Relaxed crystal structures

PbCd6O8 (Fm-3m), relaxed in r2SCAN:
{"group": "Fm-3m", "cell": {"a": 9.423}, "sites": [["Pb", "4a", 0, 0, 0], ["Cd", "24d", 0, 0.25, 0.25], ["O", "8c", 0.25, 0.25, 0.25], ["O", "24e", 0.2314, 0, 0]]}
